Relaxed crystal structures

FeSb2 (Pnnm), relaxed in r2SCAN+rVV10:
{"group": "Pnnm", "cell": {"a": 5.647, "b": 6.519, "c": 3.384}, "sites": [["Fe", "2a", 0, 0, 0], ["Sb", "4g", 0.1967, 0.3575, 0]]}
